Relaxed crystal structures

Sb16Se21S3 (P-1), relaxed in HSE06+D3:
{"group": "P-1", "cell": {"a": 13.77, "b": 13.771, "c": 13.86, "alpha": 108.85, "beta": 108.77, "gamma": 110.61}, "sites": [["Sb", "2i", 0.0341, 0.363, 0.022], ["Sb", "2i", 0.0993, 0.6369, 0.3532], ["Sb", "2i", 0.1211, 0.1581, 0.1492], ["Sb", "2i", 0.1135, 0.2857, 0.5244], ["Sb", "2i", 0.1298, 0.0936, 0.8492], ["Sb", "2i", 0.1381, 0.9615, 0.4751], ["Sb", "2i", 0.1582, 0.6178, 0.6531], ["Sb", "2i", 0.2142, 0.8889, 0.9759], ["Sb", "2i", 0.2864, 0.6138, 0.0253], ["Sb", "2i", 0.3399, 0.878, 0.3518], ["Sb", "2i", 0.3661, 0.403, 0.1482], ["Sb", "2i", 0.3638, 0.5375, 0.5241], ["Sb", "2i", 0.388, 0.2143, 0.4746], ["Sb", "2i", 0.3809, 0.3408, 0.8469], ["Sb", "2i", 0.4077, 0.8714, 0.652], ["Sb", "2i", 0.4628, 0.1371, 0.9769], ["Se", "2i", 0.0318, 0.9002, 0.057], ["Se", "2i", 0.0497, 0.8559, 0.7842], ["Se", "2i", 0.0982, 0.1543, 0.629], ["Se", "2i", 0.0975, 0.6533, 0.8732], ["Se", "2i", 0.1008, 0.4707, 0.4446], ["Se", "2i", 0.1413, 0.4455, 0.7163], ["Se", "2i", 0.1499, 0.7821, 0.5587], ["Se", "2i", 0.1535, 0.0956, 0.3722], ["Se", "2i", 0.154, 0.6005, 0.131], ["Se", "2i", 0.197, 0.3943, 0.215], ["Se", "2i", 0.2186, 0.3494, 0.942], ["Se", "2i", 0.3017, 0.1053, 0.7836], ["Se", "2i", 0.3447, 0.9, 0.8705], ["Se", "2i", 0.3506, 0.4066, 0.6278], ["Se", "2i", 0.3558, 0.0496, 0.2836], ["Se", "2i", 0.3951, 0.6988, 0.7167], ["Se", "2i", 0.3991, 0.3443, 0.3685], ["Se", "2i", 0.403, 0.0339, 0.5584], ["Se", "2i", 0.4062, 0.85, 0.1276], ["Se", "2i", 0.4458, 0.6414, 0.2172], ["Se", "2i", 0.4691, 0.6005, 0.9459], ["S", "2i", 0.1154, 0.8061, 0.297], ["S", "2i", 0.271, 0.1501, 0.046], ["S", "2i", 0.3487, 0.7297, 0.4536]]}

SbAsSe3 (Pnma), relaxed in HSE06+D3:
{"group": "Pnma", "cell": {"a": 9.378, "b": 3.814, "c": 13.493}, "sites": [["Sb", "4c", 0.0245, 0.25, 0.1389], ["As", "4c", 0.148, 0.25, 0.5576], ["Se", "4c", 0.1662, 0.25, 0.9724], ["Se", "4c", 0.2989, 0.25, 0.7146], ["Se", "4c", 0.5046, 0.25, 0.1224]]}

SbAsSe3 (Pnma), relaxed in HSE06+D3:
{"group": "Pnma", "cell": {"a": 11.709, "b": 3.792, "c": 10.9}, "sites": [["Sb", "4c", 0.6484, 0.75, 0.4701], ["As", "4c", 0.5498, 0.25, 0.1721], ["Se", "4c", 0.6259, 0.75, 0.0473], ["Se", "4c", 0.7191, 0.25, 0.2998], ["Se", "4c", 0.4521, 0.75, 0.36]]}

BiSbTe3 (R3m), relaxed in HSE06+D3:
{"group": "R3m", "cell": {"a": 4.258, "c": 29.984}, "sites": [["Bi", "3a", 0, 0, 0], ["Sb", "3a", 0, 0, 0.2016], ["Te", "3a", 0, 0, 0.3916], ["Te", "3a", 0, 0, 0.599], ["Te", "3a", 0, 0, 0.8131]]}

Sb2OSe2 (C2/m), relaxed in HSE06+D3:
{"group": "C2/m", "cell": {"a": 10.998, "b": 4.045, "c": 10.302, "beta": 104.87}, "sites": [["Sb", "4i", 0.1054, 0, 0.3768], ["Sb", "4i", 0.2023, 0, 0.8666], ["O", "4i", 0.2522, 0, 0.0685], ["Se", "4i", 0.3449, 0, 0.4122], ["Se", "4i", 0.4232, 0, 0.816]]}

Bi2Sb2Te3Se3 (R3m), relaxed in HSE06+D3:
{"group": "R3m", "cell": {"a": 4.149, "c": 57.849}, "sites": [["Bi", "3a", 0, 0, 0], ["Bi", "3a", 0, 0, 0.4962], ["Sb", "3a", 0, 0, 0.1004], ["Sb", "3a", 0, 0, 0.6041], ["Te", "3a", 0, 0, 0.194], ["Te", "3a", 0, 0, 0.4044], ["Te", "3a", 0, 0, 0.9079], ["Se", "3a", 0, 0, 0.3014], ["Se", "3a", 0, 0, 0.6931], ["Se", "3a", 0, 0, 0.7978]]}

Sb2OSe2 (C2/m), relaxed in r2SCAN+rVV10:
{"group": "C2/m", "cell": {"a": 11.375, "b": 4.107, "c": 10.528, "beta": 103.54}, "sites": [["Sb", "4i", 0.1144, 0, 0.3786], ["Sb", "4i", 0.2009, 0, 0.8713], ["O", "4i", 0.2586, 0, 0.0677], ["Se", "4i", 0.3462, 0, 0.413], ["Se", "4i", 0.4131, 0, 0.812]]}
